Relaxed surfaces of TaNi12In2Te2 (I4mm)

Miller indices refer to the conventional cell with roughly a = 3.7 Å, c = 34.0 Å. A slab's termination, or an adsorbate's site, needn't be the most stable one. Unless it was free, the lattice is the bulk crystal's, which may come from another functional.

A (001) slab (2 In, 12 Ni, 1 Ta and 2 Te atoms), relaxed in r2SCAN with the first 6 atoms held:
17
Lattice="3.7122 0 0 0 3.7122 0 0 0 29.3434" pbc="T T F"
Ni 1.856 0 12.771
Ni 0 1.856 12.771
Ni 0 0 14.499
Ta 1.856 1.856 14.511
Ni 1.856 0 16.235
Ni 0 1.856 16.235
Te 0 0 7.431
Ni 1.856 0 9.066
Ni 0 1.856 9.066
Ni 0 0 10.924
In 1.856 1.856 10.889
Ni 0 0 18.096
In 1.856 1.856 18.117
Ni 1.856 0 19.937
Ni 0 1.856 19.937
Ni 1.856 1.856 21.559
Te 0 0 21.838

A (101) slab (6 In, 36 Ni, 3 Ta and 6 Te atoms), relaxed in r2SCAN with the first 17 atoms held:
51
Lattice="3.7122 0 0 -1.8561 17.0491 0 0 0 25.4989" pbc="T T F"
Ni 0 10.828 11.14
In 1.856 12.644 11.339
Ni 0 14.515 11.544
Ta 1.856 16.244 11.733
Ni 1.856 0.909 11.921
In 0 2.802 12.128
Ni 1.856 4.615 12.327
Ni 0 6.534 12.537
Te 0 9.024 12.81
Ni 1.856 10.626 12.985
Ni 0 12.477 13.188
Ni 1.856 14.313 13.389
Ni 0 16.031 13.577
Ni 0 0.707 13.766
Ni 1.856 2.531 13.966
Ni 0 4.413 14.172
Te 1.856 6.119 14.359
In 1.856 13.268 7.398
Ni 0 11.539 7.636
Ni 0 14.935 8.091
In 0 3.18 8.231
Ta 1.856 16.649 8.159
Ni 1.856 1.307 8.456
Ni 1.856 4.925 8.802
Ni 0 6.879 9.038
Te 0 9.444 8.951
Ni 1.856 11.103 9.222
Ni 0 12.94 9.526
Ni 1.856 14.733 9.726
Ni 0 16.456 9.924
Ni 0 1.128 10.092
Ni 1.856 2.953 10.268
Ni 0 4.759 10.445
Te 1.856 6.56 10.663
Ni 0 10.334 14.904
In 1.856 12.2 14.992
Ni 0 14.072 15.215
Ta 1.856 15.821 15.462
Ni 1.856 0.519 15.605
In 0 2.381 15.737
Ni 1.856 4.218 16.01
Ni 0 6.106 16.532
Ni 1.856 10.252 16.653
Ni 0 12.097 16.748
Te 0 8.683 16.834
Ni 1.856 13.871 16.935
Ni 0 15.624 17.151
Ni 0 0.36 17.326
Ni 1.856 2.117 17.509
Ni 0 3.824 17.772
Te 1.856 5.356 18.288

A (114) slab (10 In, 60 Ni, 5 Ta and 10 Te atoms), relaxed in r2SCAN with the first 36 atoms held:
85
Lattice="5.2499 0 0 2.6249 17.7422 0 0 0 28.4617" pbc="T T F"
Ni 2.625 13.851 11.722
Ta 5.25 13.862 11.726
Ni 1.312 1.716 12.085
Ni 3.937 1.716 12.085
Te 5.25 6.341 12.144
Ni 3.937 11.812 12.465
Ni 6.562 11.812 12.465
Ni 2.625 17.262 12.779
In 5.25 17.328 12.799
In 2.625 9.626 13.162
Ni 5.25 9.659 13.172
Ni 3.937 15.12 13.49
Ni 6.562 15.12 13.49
Te 5.25 2.967 13.847
Ni 2.625 3.172 13.91
Ni 1.312 7.493 13.875
Ni 3.937 7.493 13.875
Ta 2.625 13.085 14.233
Ni 5.25 13.074 14.23
Ni 1.312 0.94 14.593
Ni 3.937 0.94 14.593
Te 2.625 5.564 14.651
Ni 3.937 11.035 14.972
Ni 6.562 11.035 14.972
Ni 5.25 16.485 15.286
In 2.625 16.551 15.307
In 5.25 8.849 15.669
Ni 2.625 8.883 15.679
Ni 3.937 14.344 15.997
Ni 6.562 14.344 15.997
Te 2.625 2.191 16.354
Ni 5.25 2.395 16.418
Ni 1.312 6.716 16.382
Ni 3.937 6.716 16.382
Ni 2.625 12.297 16.737
Ta 5.25 12.309 16.741
In 2.625 11.069 7.835
Ni 3.968 13.298 7.761
Ni 6.532 13.298 7.761
Ni 5.25 11.279 8.34
Te 5.25 4.187 8.586
Ni 4.007 9.184 8.864
Ni 6.493 9.184 8.864
Ni 2.625 4.664 9.053
Ni 5.25 14.638 9.344
Te 2.625 7.19 9.351
Ta 2.625 14.585 9.373
Ni 1.369 2.429 9.684
Ni 3.881 2.429 9.684
Ni 3.897 12.542 10.021
Ni 6.602 12.542 10.021
In 5.25 0.279 10.096
Ni 2.625 0.355 10.356
Ni 2.625 10.431 10.655
In 5.25 10.37 10.734
Ni 3.924 15.941 11.009
Ni 6.576 15.941 11.009
Ni 5.25 4.002 11.251
Ni 1.35 8.218 11.29
Ni 3.899 8.218 11.29
Te 2.625 3.79 11.374
Ni 1.287 0.217 17.128
Ni 3.963 0.217 17.128
Te 5.25 4.758 17.159
Ni 3.924 10.215 17.467
Ni 6.576 10.215 17.467
In 5.25 15.807 17.713
Ni 2.625 15.749 17.812
Ni 5.25 8.036 18.106
In 2.625 8.142 18.39
Ni 3.901 13.635 18.432
Ni 6.599 13.635 18.432
Ni 1.33 5.927 18.782
Ni 3.92 5.927 18.782
Te 5.25 1.359 19.049
Ni 2.625 1.67 18.963
Ta 2.625 11.604 19.1
Ni 5.25 11.55 19.125
Ni 4.022 17.096 19.534
Ni 6.478 17.096 19.534
Te 2.625 4.114 19.815
Ni 5.25 14.949 20.107
In 2.625 15.185 20.558
Ni 3.958 12.927 20.691
Ni 6.542 12.927 20.691

A (116) slab (10 In, 60 Ni, 5 Ta and 10 Te atoms), relaxed in r2SCAN with the first 30 atoms held:
85
Lattice="5.2499 0 0 0 18.6879 0 0 0 26.3453" pbc="T T F"
Te 2.625 3.439 11.159
Ni 1.312 13.065 11.29
Ni 3.937 13.065 11.29
Ni 0 10.938 11.749
Ta 2.625 10.948 11.754
Ni 1.312 8.818 12.211
Ni 3.937 8.818 12.211
Te 2.625 18.555 12.394
Ni 0 0.062 12.484
In 0 6.558 12.608
Ni 2.625 6.59 12.623
Ni 1.312 16.446 12.861
Ni 3.937 16.446 12.861
Ni 1.312 4.348 13.029
Ni 3.937 4.348 13.029
Ni 0 14.176 13.253
In 2.625 14.239 13.283
Te 0 2.333 13.539
Ni 1.312 11.959 13.67
Ni 3.937 11.959 13.67
Ta 0 9.842 14.134
Ni 2.625 9.832 14.129
Ni 1.312 7.712 14.591
Ni 3.937 7.712 14.591
Te 0 17.449 14.774
Ni 2.625 17.644 14.865
Ni 0 5.483 15.003
In 2.625 5.452 14.989
Ni 1.312 15.34 15.241
Ni 3.937 15.34 15.241
Te 2.625 1.769 7.35
In 0 8.737 7.538
Ni 1.364 10.935 7.69
Ni 3.885 10.935 7.69
Ni 0 2.181 7.877
Ni 2.625 8.85 8.041
Ni 1.265 18.548 8.193
Ni 3.985 18.548 8.193
Ni 1.374 6.714 8.295
Ni 3.876 6.714 8.295
In 2.625 16.335 8.303
Te 0 4.66 8.509
Ni 0 16.434 8.626
Ni 1.342 14.154 9.025
Ni 3.908 14.154 9.025
Ta 0 12.051 9.408
Ni 2.625 12.076 9.405
Ni 2.625 1.234 9.947
Ni 1.285 9.886 9.873
Ni 3.965 9.886 9.873
Te 0 0.984 10.048
Ni 0 7.71 10.231
In 2.625 7.636 10.301
Ni 1.343 17.53 10.472
Ni 3.907 17.53 10.472
Ni 1.278 5.419 10.565
Ni 3.972 5.419 10.565
In 0 15.33 10.925
Ni 2.625 15.311 10.858
Ni 1.292 3.249 15.435
Ni 3.958 3.249 15.435
In 0 13.124 15.579
Ni 2.625 13.058 15.663
Te 2.625 1.204 15.913
Ni 1.341 10.886 16.028
Ni 3.908 10.886 16.028
Ni 0 8.735 16.471
Ta 2.625 8.743 16.514
Ni 1.289 6.563 16.968
Ni 3.96 6.563 16.968
Ni 2.625 4.318 17.302
Te 2.625 16.226 17.297
Ni 0 16.537 17.263
Ni 1.241 14.168 17.529
Ni 4.009 14.168 17.529
In 0 4.371 17.606
Ni 1.294 2.12 17.691
Ni 3.956 2.12 17.691
Ni 0 11.943 17.857
Ni 1.289 9.832 18.333
Ni 3.961 9.832 18.333
In 2.625 12.123 18.299
Te 0 0.171 18.447
Ta 0 7.78 18.635
Ni 2.625 7.759 18.717

A (118) slab (10 In, 60 Ni, 5 Ta and 10 Te atoms), relaxed in r2SCAN with the first 28 atoms held:
85
Lattice="5.2499 0 0 2.6249 19.9367 0 0 0 25.2574" pbc="T T F"
In 2.625 5.802 10.693
Ni 5.25 5.831 10.711
Ni 1.312 3.557 10.847
Ni 3.937 3.557 10.847
Te 2.625 1.496 11.113
Te 5.25 17.739 11.913
Ni 2.625 17.921 12.026
Ni 3.937 15.589 12.125
Ni 6.562 15.589 12.125
Ni 2.625 13.288 12.243
In 5.25 13.347 12.28
Ni 3.937 11.037 12.393
Ni 6.562 11.037 12.393
Ta 2.625 8.88 12.6
Ni 5.25 8.87 12.594
Ni 1.312 6.71 12.8
Ni 3.937 6.71 12.8
Ni 2.625 4.449 12.943
In 5.25 4.419 12.924
Ni 1.312 2.175 13.078
Ni 3.937 2.175 13.078
Te 5.25 0.113 13.345
Te 2.625 16.356 14.144
Ni 5.25 16.539 14.257
Ni 3.937 14.206 14.356
Ni 6.562 14.206 14.356
Ni 5.25 11.906 14.475
In 2.625 11.965 14.511
Te 2.625 0.292 7.149
In 5.25 15.991 7.596
Ni 5.25 0.655 7.729
Ni 3.894 18.218 7.739
Ni 6.605 18.218 7.739
Ni 2.625 16.067 7.92
In 5.25 7.227 8.13
Ni 3.961 13.732 8.092
Ni 6.538 13.732 8.092
Ni 5.25 11.597 8.221
Ta 2.625 11.609 8.273
Ni 1.328 9.454 8.4
Ni 3.921 9.454 8.4
Ni 2.625 7.325 8.621
Te 5.25 3.037 8.718
Ni 1.343 5.117 8.65
Ni 3.906 5.117 8.65
Ni 5.25 19.385 9.647
Te 2.625 19.116 9.712
Ni 3.972 16.946 9.881
Ni 6.528 16.946 9.881
Ni 5.25 14.693 10.018
In 2.625 14.718 10.085
Ni 3.921 12.398 10.206
Ni 6.579 12.398 10.206
Ta 5.25 10.248 10.345
Ni 2.625 10.231 10.39
Ni 1.279 8.06 10.58
Ni 3.971 8.06 10.58
Ni 1.285 9.691 14.614
Ni 3.965 9.691 14.614
Ni 2.625 7.517 14.807
Ta 5.25 7.507 14.857
Ni 1.33 5.348 14.992
Ni 3.92 5.348 14.992
In 2.625 3.033 15.125
Ni 5.25 3.037 15.179
Ni 1.283 0.796 15.337
Ni 3.967 0.796 15.337
Te 5.25 18.653 15.585
Ni 3.88 12.756 16.528
Ni 6.62 12.756 16.528
Te 5.25 14.83 16.505
Ni 2.625 15.175 16.508
Ni 2.625 10.463 16.581
Ni 1.327 8.321 16.795
Ni 3.922 8.321 16.795
Ta 2.625 6.151 16.922
Ni 5.25 6.157 16.973
In 5.25 10.605 17
Ni 1.291 4.011 17.11
Ni 3.959 4.011 17.11
Ni 2.625 1.661 17.286
Ni 3.914 19.405 17.446
Ni 6.586 19.405 17.446
In 5.25 1.762 17.639
Te 2.625 17.369 17.94

A (112) slab (8 In, 48 Ni, 4 Ta and 8 Te atoms), relaxed in r2SCAN with the first 27 atoms held:
68
Lattice="5.2499 0 0 0 17.1498 0 0 0 25.8061" pbc="T T F"
Ni 1.312 4.387 11.145
Ni 3.937 4.387 11.145
Ni 0 12.404 11.058
In 2.625 12.369 11.053
Ni 0 15.936 11.605
Ta 2.625 15.948 11.607
Ni 1.312 10.363 12.07
Ni 3.937 10.363 12.07
Ni 0 2.315 12.152
In 2.625 2.384 12.163
Ni 1.312 14.028 12.638
Ni 3.937 14.028 12.638
Te 0 5.882 12.704
Ni 2.625 6.094 12.737
Te 2.625 8.569 13.121
Ni 1.312 0.301 13.168
Ni 3.937 0.301 13.168
In 0 11.967 13.647
Ni 1.312 3.985 13.739
Ni 3.937 3.985 13.739
Ni 2.625 12.002 13.652
Ta 0 15.546 14.201
Ni 2.625 15.535 14.199
Ni 2.625 1.913 14.746
Ni 1.312 9.961 14.664
Ni 3.937 9.961 14.664
In 0 1.982 14.757
Te 0 6.444 7.383
Te 2.625 9.617 7.647
Ni 1.348 14.847 7.746
Ni 3.901 14.847 7.746
Ni 2.625 7.066 7.804
In 0 12.678 8.226
Ni 2.625 12.873 8.561
Ni 1.361 4.798 8.684
Ni 3.889 4.798 8.684
Ni 2.625 16.379 9.136
Ta 0 16.334 9.172
In 0 2.699 9.384
Ni 1.334 10.816 9.389
Ni 3.916 10.816 9.389
Ni 2.625 2.822 9.623
Ni 0 6.561 10.032
Ni 1.279 14.404 10.094
Ni 3.971 14.404 10.094
Te 2.625 6.375 10.17
Te 0 9.039 10.438
Ni 1.3 0.759 10.59
Ni 3.95 0.759 10.59
Ni 1.315 13.611 15.194
Ni 3.935 13.611 15.194
Ni 0 5.547 15.403
Te 2.625 5.362 15.487
Ni 1.348 17.085 15.704
Ni 3.902 17.085 15.704
Te 0 8.085 15.887
Ni 0 11.622 16.172
Ni 1.245 3.487 16.334
Ni 4.005 3.487 16.334
In 2.625 11.826 16.473
Ta 2.625 15.181 16.644
Ni 0 15.128 16.679
Ni 1.366 9.727 17.047
Ni 3.884 9.727 17.047
Ni 0 1.454 17.225
In 2.625 1.737 17.608
Ni 1.293 16.68 18.055
Ni 3.957 16.68 18.055

A (100) slab (12 In, 72 Ni, 6 Ta and 12 Te atoms), relaxed in r2SCAN with the first 34 atoms held:
102
Lattice="3.7122 0 0 0 33.8955 0 0 0 24.1805" pbc="T T F"
Ta 0 0.004 11.162
Ni 1.856 1.727 11.162
In 0 3.632 11.162
Ni 1.856 5.456 11.162
Ni 0 7.386 11.162
Te 0 9.891 11.162
Ni 1.856 11.503 11.162
Ni 0 13.365 11.162
Ni 1.856 15.212 11.162
Ni 0 16.94 11.162
Ni 1.856 18.675 11.162
Ni 0 20.51 11.162
Ni 1.856 22.404 11.162
Te 0 24.12 11.162
Ni 1.856 28.451 11.162
In 0 30.277 11.162
Ni 1.856 32.16 11.162
Ni 0 1.727 13.018
Ni 1.856 3.562 13.018
Ni 0 5.456 13.018
Te 1.856 7.172 13.018
Ni 0 11.503 13.018
In 1.856 13.33 13.018
Ni 0 15.212 13.018
Ta 1.856 16.951 13.018
Ni 0 18.675 13.018
In 1.856 20.58 13.018
Ni 0 22.404 13.018
Ni 1.856 24.334 13.018
Te 1.856 26.838 13.018
Ni 0 28.451 13.018
Ni 1.856 30.312 13.018
Ni 0 32.16 13.018
Ni 1.856 33.887 13.018
Te 0 9.936 7.126
Te 0 23.77 7.164
In 0 30.481 7.164
In 0 3.592 7.259
Ni 1.856 11.491 7.504
Ni 1.856 22.189 7.506
Ta 0 0.017 7.565
Ni 1.856 5.394 7.636
Ni 0 13.36 7.583
Ni 1.856 15.154 7.588
Ni 0 16.925 7.564
Ni 1.856 18.72 7.584
Ni 0 20.476 7.591
Ni 1.856 28.789 7.589
Ni 1.856 1.75 7.678
Ni 0 7.428 7.658
Ni 1.856 32.205 7.68
Ni 1.856 24.285 9.026
Te 1.856 26.867 9.142
Ni 0 11.414 9.217
Ni 0 28.535 9.212
Ni 1.856 0.02 9.341
Ni 0 1.747 9.322
Ni 1.856 3.588 9.298
Ni 0 5.418 9.277
Te 1.856 7.236 9.29
In 1.856 13.285 9.337
Ni 0 15.17 9.316
Ta 1.856 16.935 9.264
Ni 0 18.686 9.314
Ni 0 22.401 9.314
Ni 1.856 30.381 9.325
Ni 0 32.179 9.33
In 1.856 20.551 9.386
In 0 3.603 14.795
Ni 0 16.967 14.839
In 0 30.233 14.843
Ni 1.856 1.739 14.867
Ni 1.856 5.454 14.867
Ni 0 13.433 14.855
Ni 1.856 15.232 14.851
Ni 1.856 18.695 14.859
Ni 0 20.536 14.882
Ni 1.856 22.366 14.903
Te 0 24.183 14.89
Ni 1.856 32.117 14.864
Ta 0 33.882 14.917
Te 0 9.919 15.039
Ni 1.856 11.587 14.969
Ni 1.856 28.362 14.964
Ni 0 7.338 15.155
Ni 0 15.258 16.5
Ni 0 18.698 16.503
Ni 0 22.342 16.545
Ni 1.856 24.375 16.523
Ni 0 1.773 16.597
Ni 1.856 3.528 16.59
Ni 0 11.841 16.592
Ta 1.856 16.965 16.615
Ni 1.856 30.308 16.597
Ni 0 32.102 16.592
Ni 1.856 33.873 16.617
Ni 0 5.241 16.674
Ni 0 28.438 16.676
In 1.856 20.54 16.922
Te 1.856 6.822 17.017
In 1.856 13.533 17.017
Te 1.856 26.884 17.055

A (116) slab (10 In, 60 Ni, 5 Ta and 10 Te atoms), relaxed in r2SCAN with the first 30 atoms held:
85
Lattice="5.2499 0 0 0 18.6879 0 0 0 26.3436" pbc="T T F"
Ni 1.312 7.666 11.11
Ni 3.937 7.666 11.11
Ni 2.625 17.494 11.335
In 0 17.557 11.364
Te 2.625 5.651 11.621
Ni 1.312 15.277 11.752
Ni 3.937 15.277 11.752
Ni 0 13.15 12.211
Ta 2.625 13.161 12.216
Ni 1.312 11.03 12.673
Ni 3.937 11.03 12.673
Te 2.625 2.08 12.856
Ni 0 2.274 12.946
In 0 8.77 13.07
Ni 2.625 8.802 13.085
Ni 1.312 18.658 13.323
Ni 3.937 18.658 13.323
Ni 1.312 6.56 13.491
Ni 3.937 6.56 13.491
Ni 0 16.388 13.716
In 2.625 16.451 13.745
Te 0 4.545 14.002
Ni 1.312 14.171 14.133
Ni 3.937 14.171 14.133
Ni 2.625 12.044 14.591
Ta 0 12.055 14.596
Ni 1.312 9.924 15.054
Ni 3.937 9.924 15.054
Te 0 0.974 15.237
Ni 2.625 1.168 15.327
Ni 0 15.254 7.627
Ta 2.625 15.243 7.708
Te 2.625 4.02 7.821
In 0 10.944 7.983
Ni 1.338 13.191 8.005
Ni 3.911 13.191 8.005
Ni 0 4.433 8.367
Ni 2.625 11.099 8.484
Ni 1.259 2.114 8.651
Ni 3.991 2.114 8.651
Ni 1.362 8.939 8.783
Ni 3.888 8.939 8.783
In 2.625 18.614 8.76
Ni 0 18.651 9.042
Te 0 6.894 9.063
Ni 1.334 16.424 9.384
Ni 3.916 16.424 9.384
Ta 0 14.259 9.834
Ni 2.625 14.256 9.87
Ni 1.28 12.111 10.314
Ni 3.97 12.111 10.314
Ni 2.625 3.454 10.426
Te 0 3.2 10.52
Ni 0 9.946 10.695
In 2.625 9.879 10.759
Ni 1.342 1.057 10.923
Ni 3.908 1.057 10.923
In 2.625 7.664 15.434
Ni 0 7.658 15.488
Ni 1.335 17.596 15.741
Ni 3.915 17.596 15.741
Ni 1.286 5.458 15.897
Ni 3.964 5.458 15.897
In 0 15.369 16.03
Ni 2.625 15.297 16.12
Te 2.625 3.423 16.389
Ni 1.339 13.116 16.467
Ni 3.911 13.116 16.467
Ni 0 10.923 16.95
Ta 2.625 10.947 16.943
Ni 1.28 8.831 17.321
Ni 3.97 8.831 17.321
Ni 2.625 6.534 17.734
Ni 0 0.109 17.751
Te 2.625 18.458 17.798
Ni 1.233 16.4 18.001
Ni 4.017 16.4 18.001
In 0 6.658 18.074
Ni 1.29 4.377 18.154
Ni 3.96 4.377 18.154
Ni 0 14.205 18.295
Ni 1.268 12.113 18.643
Ni 3.982 12.113 18.643
In 2.625 14.348 18.749
Te 0 2.43 18.912

A (118) slab (10 In, 60 Ni, 5 Ta and 10 Te atoms), relaxed in r2SCAN with the first 34 atoms held:
85
Lattice="5.2499 0 0 2.6249 19.9367 0 0 0 25.8574" pbc="T T F"
Te 2.625 16.356 11.026
Ni 5.25 16.539 11.139
Ni 3.937 14.206 11.238
Ni 6.562 14.206 11.238
Ni 5.25 11.906 11.356
In 2.625 11.965 11.393
Ni 1.312 9.654 11.505
Ni 3.937 9.654 11.505
Ni 2.625 7.488 11.707
Ta 5.25 7.498 11.713
Ni 1.312 5.328 11.913
Ni 3.937 5.328 11.913
In 2.625 3.037 12.037
Ni 5.25 3.066 12.056
Ni 1.312 0.793 12.191
Ni 3.937 0.793 12.191
Te 5.25 18.667 12.457
Te 5.25 14.974 13.257
Ni 2.625 15.156 13.37
Ni 3.937 12.824 13.469
Ni 6.562 12.824 13.469
Ni 2.625 10.523 13.588
In 5.25 10.582 13.624
Ni 1.312 8.272 13.737
Ni 3.937 8.272 13.737
Ta 2.625 6.115 13.945
Ni 5.25 6.105 13.938
Ni 1.312 3.945 14.144
Ni 3.937 3.945 14.144
Ni 2.625 1.684 14.287
In 5.25 1.654 14.269
Ni 3.937 19.347 14.422
Ni 6.562 19.347 14.422
Te 2.625 17.285 14.689
In 2.625 5.929 7.226
Ni 1.261 8.073 7.665
Ni 3.989 8.073 7.665
Te 2.625 1.802 7.758
Ni 1.264 3.847 7.779
Ni 3.986 3.847 7.779
Ni 5.25 5.969 7.769
Te 5.25 17.492 8.496
In 5.25 13.273 8.953
Ni 3.905 15.488 9.079
Ni 6.594 15.488 9.079
Ni 2.625 17.832 9.051
Ni 2.625 13.339 9.253
Ni 3.969 11.018 9.379
Ni 6.53 11.018 9.379
Ta 2.625 8.896 9.52
Ni 5.25 8.917 9.529
Ni 1.343 6.699 9.707
Ni 3.907 6.699 9.707
Ni 2.625 4.506 9.824
Ni 1.344 2.215 9.882
Ni 3.906 2.215 9.882
In 5.25 4.433 9.879
Te 5.25 0.172 10.144
Te 2.625 13.589 15.573
Ni 3.997 11.469 15.705
Ni 6.503 11.469 15.705
Ni 5.25 9.094 15.846
In 2.625 9.227 15.775
Ni 5.25 13.828 15.796
Ni 1.288 6.918 15.952
Ni 3.961 6.918 15.952
Ni 2.625 4.723 16.135
Ta 5.25 4.732 16.173
Ni 5.25 0.258 16.423
Ni 1.334 2.513 16.354
Ni 3.916 2.513 16.354
Ni 3.944 17.984 16.57
Ni 6.556 17.984 16.57
In 2.625 0.27 16.714
Te 5.25 15.991 17.171
Ni 2.625 11.842 17.679
Ni 2.625 7.69 17.892
Ni 1.329 9.836 17.857
Ni 3.921 9.836 17.857
Te 5.25 11.983 17.951
Ni 1.35 5.546 18.118
Ni 3.9 5.546 18.118
Ta 2.625 3.473 18.163
Ni 5.25 3.463 18.236
In 5.25 7.74 18.419

A (102) slab (12 In, 72 Ni, 6 Ta and 12 Te atoms), relaxed in r2SCAN with the first 47 atoms held:
102
Lattice="3.7122 0 0 0 34.6991 0 0 0 28.4783" pbc="T T F"
Ni 1.856 13.271 11.87
Ni 1.856 30.621 11.87
Te 1.856 5.02 11.963
Ni 1.856 22.579 12.009
Ni 0 14.959 12.24
Ta 0 32.32 12.242
Te 1.856 25.025 12.544
Ni 1.856 16.654 12.611
Ni 1.856 34.004 12.611
Ni 0 9.251 12.889
Ni 0 26.6 12.889
In 0 1.165 13.018
Ni 0 18.447 13.004
In 1.856 11.035 13.28
Ni 1.856 28.419 13.288
Ni 1.856 2.947 13.409
Ni 1.856 20.296 13.409
Ni 0 12.874 13.683
Ni 0 30.223 13.683
Ni 0 4.832 13.822
Te 0 21.973 13.776
Ta 1.856 14.573 14.055
Ni 1.856 31.911 14.053
Te 0 7.279 14.358
Ni 0 16.257 14.424
Ni 0 33.607 14.424
Ni 1.856 8.854 14.702
Ni 1.856 26.203 14.702
Ni 1.856 0.7 14.817
In 1.856 18.117 14.831
Ni 0 10.672 15.101
In 0 27.988 15.093
Ni 0 2.55 15.222
Ni 0 19.899 15.222
Ni 1.856 12.477 15.496
Ni 1.856 29.826 15.496
Te 1.856 4.226 15.589
Ni 1.856 21.785 15.635
Ni 0 14.164 15.866
Ta 0 31.525 15.868
Ni 1.856 15.86 16.237
Te 1.856 24.231 16.171
Ni 1.856 33.209 16.237
Ni 0 8.456 16.516
Ni 0 25.806 16.516
In 0 0.371 16.645
Ni 0 17.652 16.63
In 0 30.039 7.46
Ni 1.856 28.343 7.59
Ni 1.856 31.443 8.472
Te 1.856 26.129 8.669
Ta 0 33.124 8.726
Ni 0 27.724 9.106
Ni 1.856 0.084 9.217
In 0 1.952 9.163
In 1.856 12.054 9.411
Ni 0 10.314 9.481
Ni 1.856 29.345 9.706
Ni 1.856 3.618 9.921
Ni 0 31.04 10.079
Ni 0 13.64 10.265
Ni 0 5.539 10.388
Ta 1.856 15.346 10.527
Ni 1.856 32.735 10.47
Te 0 8.097 10.574
Ni 0 34.421 10.821
Ni 1.856 9.719 11.014
Ni 0 17.026 11.013
In 1.856 18.93 11.034
Ni 1.856 27.009 11
Ni 1.856 1.511 11.186
Ni 0 3.272 11.537
Ni 0 11.513 11.505
In 0 28.763 11.472
Ni 0 20.617 11.736
Ni 1.856 27.69 16.815
In 1.856 10.245 16.865
Ni 1.856 2.171 17.046
Ni 1.856 19.555 17.003
Ni 0 29.452 17.186
Ni 0 12.052 17.294
Ni 1.856 31.143 17.569
Ni 0 4.024 17.715
Ta 1.856 13.745 17.715
Te 0 21.128 17.674
Ni 0 32.855 17.933
Ni 0 15.454 18.027
Te 0 6.566 18.259
Ni 1.856 8.133 18.28
Ni 1.856 34.597 18.338
In 1.856 17.267 18.36
Ni 0 9.931 18.602
Ni 0 1.642 18.778
Ni 0 18.893 18.872
Ni 1.856 11.663 18.994
Te 1.856 3.126 19.409
Ni 0 13.38 19.388
Ni 1.856 20.282 19.522
Ni 1.856 15.098 19.764
Ni 0 16.663 20.148
Ni 1.856 18.106 20.718
Te 0 19.659 21.318

A (103) slab (6 In, 36 Ni, 3 Ta and 6 Te atoms), relaxed in r2SCAN with the first 21 atoms held:
51
Lattice="3.7122 0 0 -1.8561 17.8391 0 0 0 27.6551" pbc="T T F"
In 1.856 9.767 11.547
Ni 0 17.168 12.025
Ni 0 11.555 12.134
Te 0 5.92 12.237
Ni 0 1.128 12.616
Ni 1.856 7.452 12.74
Ta 1.856 13.208 12.677
Te 1.856 2.758 13.152
Ni 0 14.845 13.216
Ni 0 9.221 13.321
In 1.856 16.654 13.81
Ni 1.856 10.976 13.898
Ni 1.856 0.548 14.379
Ni 0 12.617 14.437
Ni 0 6.873 14.503
Ni 0 2.382 14.982
Ni 1.856 14.266 14.979
In 1.856 8.608 15.074
Ni 0 16.009 15.552
Ni 0 10.396 15.661
Te 0 4.761 15.764
Ni 0 9.75 7.64
In 1.856 11.447 7.67
Te 0 7.437 8.489
Ni 0 12.723 8.833
Ni 1.856 8.977 9.085
Ta 1.856 14.367 9.256
Ni 0 10.517 9.849
Ni 0 15.968 9.917
In 0 0 10.098
Ni 1.856 12.161 10.391
Ni 0 8.06 10.903
Ni 1.856 1.578 10.992
Ni 0 13.802 10.954
Ni 1.856 15.436 11.476
Ni 0 3.453 11.644
Ni 0 0.023 16.119
Ni 1.856 6.296 16.157
Ta 1.856 12.022 16.236
Ni 0 8.125 16.743
Ni 0 13.687 16.717
Te 1.856 1.519 16.945
In 1.856 15.453 17.235
Ni 1.856 9.833 17.316
Ni 0 11.497 17.875
Ni 0 17.02 17.904
Ni 1.856 13.157 18.416
Ni 0 0.48 18.706
Ni 0 14.669 18.954
Ni 1.856 16.028 19.671
Te 0 17.516 20.424
